Relaxed structures from a DFT study of the aqueous equilibrium [Ti(OH)4(H2O)2] + C4H7NO4 ⇌ [Ti(C4H5NO4)(OH)2(H2O)] + 3 H2O; ligand, in any protonation state: iminodiacetate

They can include metastable forms and fragments. Learned potentials proposed many of the starting structures.

A dissolved species (4 C, 9 H, 1 N, 7 O and 1 Ti atoms, singlet), relaxed in B3LYP-D4 in a continuum of water:
22
pbc="F F F"
Ti -0.087 1.2 -0.615
N 0.413 -0.56 0.773
C 1.702 -1.112 0.323
C 1.955 -0.805 -1.146
O 1.238 0.171 -1.632
O 2.801 -1.41 -1.797
C -0.71 -1.511 0.79
C -1.64 -1.301 -0.398
O -1.488 -0.171 -1.017
O -2.487 -2.14 -0.702
H 0.529 -0.163 1.705
H 2.516 -0.626 0.884
H 1.775 -2.195 0.497
H -1.314 -1.344 1.695
H -0.366 -2.555 0.807
O 1.043 2.227 0.361
O -1.53 1.682 0.881
O -0.598 2.288 -1.974
H 1.309 2.21 1.293
H -2.47 1.52 0.699
H -1.465 2.542 1.326
H -1.126 2.053 -2.753

A dissolved species (4 C, 11 H, 1 N, 8 O and 1 Ti atoms, singlet), relaxed in B3LYP-D4 in a continuum of water:
25
pbc="F F F"
Ti 0.507 0.397 0.614
N -0.227 -0.871 -1.067
C 0.372 -0.457 -2.338
C 0.533 1.055 -2.301
O 0.467 1.557 -1.112
O 0.726 1.714 -3.326
C -0.119 -2.295 -0.736
C -0.4 -2.446 0.75
O -0.301 -1.342 1.415
O -0.679 -3.538 1.253
H -1.222 -0.624 -1.087
H -0.223 -0.767 -3.211
H 1.375 -0.903 -2.429
H -0.798 -2.924 -1.331
H 0.913 -2.632 -0.922
O 2.07 -0.104 0.513
O -1.703 1.103 0.745
O 0.98 2.507 1.157
O 0.451 0.583 2.836
H -1.886 2.034 0.546
H 0.977 2.997 0.316
H 0.054 -0.245 3.16
H -2.185 0.911 1.564
H 0.372 2.99 1.74
H -0.055 1.298 3.253

A dissolved species (4 C, 7 H, 1 N, 6 O and 1 Ti atoms, singlet), relaxed in B3LYP-D4 in a continuum of water:
19
pbc="F F F"
Ti -0.275 0.526 -1.343
N -0.022 0.128 0.853
C -0.917 -0.943 1.321
C -2.066 -1.09 0.337
O -1.843 -0.516 -0.819
O -3.084 -1.717 0.597
C 1.397 0.001 1.227
C 2.252 0.653 0.154
O 1.61 0.874 -0.967
O 3.436 0.913 0.318
H -0.371 1.021 1.223
H -0.37 -1.899 1.328
H -1.298 -0.758 2.336
H 1.612 0.443 2.211
H 1.672 -1.064 1.263
O -0.017 -0.262 -2.931
O -0.947 2.171 -1.548
H 0.385 -1.11 -3.179
H -1.152 2.63 -2.381

A dissolved species (4 C, 9 H, 1 N, 7 O and 1 Ti atoms, singlet), relaxed in B3LYP-D4 in a continuum of water:
22
pbc="F F F"
Ti 0.049 -1.161 -1.044
N -0.042 1.002 -0.261
C -0.984 1.126 0.861
C -1.105 -0.184 1.59
O -0.739 -1.24 1.079
O -1.655 -0.111 2.777
C 1.333 1.45 0.031
C 2.242 0.268 0.342
O 1.783 -0.882 -0.032
O 3.341 0.435 0.875
H -0.407 1.546 -1.044
H -0.707 1.927 1.562
H -1.99 1.359 0.475
H 1.363 2.178 0.855
H 1.744 1.938 -0.865
O -1.689 -0.885 -1.582
O 0.126 -2.994 -0.949
O 0.901 -0.733 -2.615
H -1.751 -1 3.173
H -2.184 -0.061 -1.696
H -0.014 -3.506 -0.137
H 0.385 -0.473 -3.394

A dissolved species with 12 outer waters (4 C, 33 H, 1 N, 19 O and 1 Ti atoms, singlet), relaxed in B3LYP-D4 in a continuum of water:
58
pbc="F F F"
Ti 1.315 -0.262 -0.414
N 1.369 -2.167 0.887
C 2.511 -2.978 0.44
C 2.901 -2.65 -0.994
O 2.457 -1.524 -1.452
O 3.63 -3.408 -1.641
C 0.056 -2.828 0.833
C -0.725 -2.4 -0.398
O -0.279 -1.373 -1.015
O -1.76 -3.004 -0.739
H 1.544 -1.83 1.835
H 3.387 -2.736 1.061
H 2.322 -4.057 0.537
H -0.542 -2.522 1.705
H 0.139 -3.924 0.857
O 2.639 0.419 0.629
O -0.02 0.35 0.978
O 1.003 0.936 -1.746
H 2.72 0.191 1.591
H -1.025 0.335 0.899
H 0.236 0.937 1.745
H 0.229 0.829 -2.361
O 2.313 3.201 1.237
H 2.578 2.289 0.995
H 1.753 3.473 0.467
O 0.57 1.99 2.979
H -0.34 2.364 2.968
H 1.137 2.597 2.44
O 0.733 3.64 -0.971
H 0.79 2.704 -1.264
H -0.178 3.75 -0.617
O 4.224 -2.627 -4.243
H 4.021 -2.904 -3.319
H 4.775 -3.341 -4.597
O -2.61 0.48 0.881
H -2.832 0.918 0.017
H -3.096 -0.381 0.904
O -3.874 -1.963 0.822
H -3.209 -2.47 0.313
H -3.928 -2.412 1.68
O -2.617 -1.691 -3.065
H -3.571 -1.538 -2.999
H -2.374 -2.165 -2.234
O -3.008 1.911 -1.381
H -2.596 2.714 -0.99
H -2.369 1.579 -2.051
O 2.336 -0.229 3.247
H 3.034 -0.12 3.91
H 1.705 0.504 3.408
O -1.822 3.979 0.065
H -1.934 3.63 0.983
H -2.183 4.879 0.075
O -1.272 0.694 -3.205
H -1.723 -0.191 -3.191
H -1.291 0.987 -4.128
O -2.079 2.66 2.475
H -2.4 1.827 2.054
H -2.77 2.929 3.098

A dissolved species with 12 outer waters (4 C, 33 H, 1 N, 19 O and 1 Ti atoms, singlet), relaxed in B3LYP-D4 in a continuum of water:
58
pbc="F F F"
Ti 0.359 -0.634 -0.373
N 0.614 -2.386 1.094
C 1.776 -3.184 0.66
C 2.239 -2.817 -0.74
O 1.693 -1.737 -1.239
O 3.085 -3.475 -1.334
C -0.656 -3.125 1.187
C -1.481 -2.931 -0.073
O -1.142 -1.918 -0.792
O -2.427 -3.678 -0.355
H 0.831 -2 2.017
H 2.624 -2.988 1.333
H 1.57 -4.263 0.698
H -1.247 -2.716 2.02
H -0.504 -4.197 1.38
O 1.59 0.43 0.517
O -1.02 0.103 1.033
O -0.222 0.38 -1.764
H 1.26 1.171 1.081
H -1.969 0.16 0.684
H -0.762 1.014 1.336
H -1.118 0.224 -2.178
O 0.83 2.83 -2.261
H 0.597 3.132 -3.151
H 0.388 1.951 -2.143
O -0.922 -0.581 3.807
H -1.072 0.288 4.208
H -1.014 -0.429 2.843
O -3.424 0.236 0.026
H -3.872 1.076 0.208
H -3.257 0.226 -0.952
O 3.263 1.944 -1.146
H 2.54 2.306 -1.703
H 2.782 1.324 -0.555
O 3.481 -0.477 2.294
H 3.916 0.325 2.62
H 2.848 -0.161 1.605
O 3.506 4.19 0.422
H 3.516 3.35 -0.104
H 3.76 3.929 1.319
O 1.622 -1.724 3.973
H 0.789 -1.204 3.981
H 2.275 -1.195 3.464
O 0.738 4.331 0.079
H 0.689 3.863 -0.786
H 1.707 4.395 0.252
O -2.738 -0.031 -2.6
H -3.02 -0.971 -2.728
H -3.156 0.499 -3.318
O -3.511 -2.678 -2.735
H -3.179 -3.064 -1.889
H -4.474 -2.785 -2.701
O -3.917 1.479 -4.586
H -3.327 1.623 -5.343
H -4.148 2.373 -4.287
O 0.15 2.366 1.792
H 0.312 3.153 1.196
H 0.23 2.675 2.706

A dissolved species with 12 outer waters (4 C, 35 H, 1 N, 20 O and 1 Ti atoms, singlet), relaxed in B3LYP-D4 in a continuum of water:
61
pbc="F F F"
Ti -0.049 -0.419 0.413
N -0.74 -1.964 -1.062
C 0.002 -1.854 -2.317
C 0.253 -0.378 -2.555
O 0.148 0.36 -1.517
O 0.557 0.053 -3.685
C -0.768 -3.288 -0.442
C -1.234 -3.091 0.989
O -1.12 -1.89 1.424
O -1.672 -4.039 1.663
H -1.716 -1.689 -1.254
H -0.526 -2.308 -3.169
H 0.981 -2.351 -2.214
H -1.421 -3.997 -0.974
H 0.25 -3.706 -0.417
O 1.467 -1.082 0.506
O -2.091 0.573 0.24
O 0.664 1.705 0.603
O -0.152 0.243 2.478
H -2.122 1.46 -0.206
H 0.606 2.327 -0.176
H -0.802 -0.188 3.086
H -2.654 0.632 1.057
H 0.16 2.119 1.322
H 0.723 0.245 2.952
O -2.371 -3.387 4.212
H -2.098 -3.646 3.293
H -1.752 -3.848 4.799
O 3.9 -0.044 -0.227
H 3.039 -0.497 -0.062
H 3.884 0.683 0.432
O -3.564 -1.019 -1.477
H -3.148 -0.359 -0.875
H -3.628 -0.568 -2.333
O -2.022 -0.712 4.208
H -2.143 -1.699 4.264
H -1.972 -0.392 5.121
O 0.512 3.466 -1.402
H 0.844 4.353 -1.194
H 1.034 3.146 -2.195
O 1.854 2.476 -3.479
H 1.331 1.653 -3.629
H 2.719 2.136 -3.142
O 4.19 1.337 -2.566
H 4.058 0.826 -1.725
H 4.92 1.945 -2.376
O -2.169 2.888 -1.146
H -1.236 3.179 -1.281
H -2.608 3.633 -0.709
O -3.663 0.574 2.426
H -3.874 1.452 2.778
H -3.132 0.132 3.132
O 0.579 -1.634 -5.871
H 0.58 -1.029 -5.093
H 0.888 -1.087 -6.608
O 3.225 1.891 1.668
H 2.332 1.938 1.251
H 3.519 2.808 1.773
O 2.261 0.287 3.677
H 2.72 0.918 3.072
H 2.243 0.728 4.54

A dissolved species with 12 outer waters (4 C, 35 H, 1 N, 20 O and 1 Ti atoms, singlet), relaxed in B3LYP-D4 in a continuum of water:
61
pbc="F F F"
Ti -0.343 0.025 -0.558
N -0.497 -1.599 -2.119
C 0.597 -1.517 -3.088
C 0.901 -0.041 -3.271
O 0.511 0.697 -2.296
O 1.481 0.4 -4.275
C -0.739 -2.907 -1.505
C -1.621 -2.658 -0.296
O -1.59 -1.447 0.133
O -2.303 -3.551 0.228
H -1.359 -1.305 -2.588
H 0.357 -1.997 -4.049
H 1.492 -2.004 -2.671
H -1.204 -3.626 -2.195
H 0.217 -3.328 -1.154
O 1.077 -0.578 0.099
O -2.216 0.741 -1.611
O 0.043 2.151 -0.326
O -1.267 0.689 1.343
H -2.095 1.571 -2.138
H 0.818 2.491 -0.834
H -1.361 -0.028 2.024
H -2.998 0.843 -1.034
H 0.167 2.5 0.587
H -0.845 1.442 1.822
O -1.586 -1.164 3.31
H -2.43 -1.553 2.958
H -1.823 -0.738 4.148
O 2.798 -2.761 -0.228
H 2.743 -3.147 0.672
H 2.194 -1.989 -0.183
O 2.418 3.111 -1.305
H 2.831 2.427 -0.713
H 2.604 3.963 -0.883
O 3.268 1.093 0.327
H 3.148 1.288 1.279
H 2.532 0.461 0.149
O -3.967 0.511 0.628
H -4.571 1.197 0.948
H -3.089 0.738 1.005
O 1.201 -1.212 2.732
H 0.266 -1.271 3.022
H 1.138 -1.013 1.763
O -3.864 -2.059 2.078
H -3.392 -2.642 1.44
H -4.025 -1.235 1.574
O 2.397 1.247 3.05
H 1.997 0.341 3.087
H 2.891 1.358 3.877
O 1.051 3.195 -3.853
H 1.521 3.253 -2.996
H 1.229 2.269 -4.128
O -1.679 2.898 -3.208
H -0.716 3.02 -3.399
H -1.983 3.763 -2.894
O 0.247 2.697 2.312
H 1.06 2.278 2.697
H 0.036 3.478 2.844
O 2.495 -3.623 2.461
H 1.852 -4.343 2.543
H 1.982 -2.8 2.655
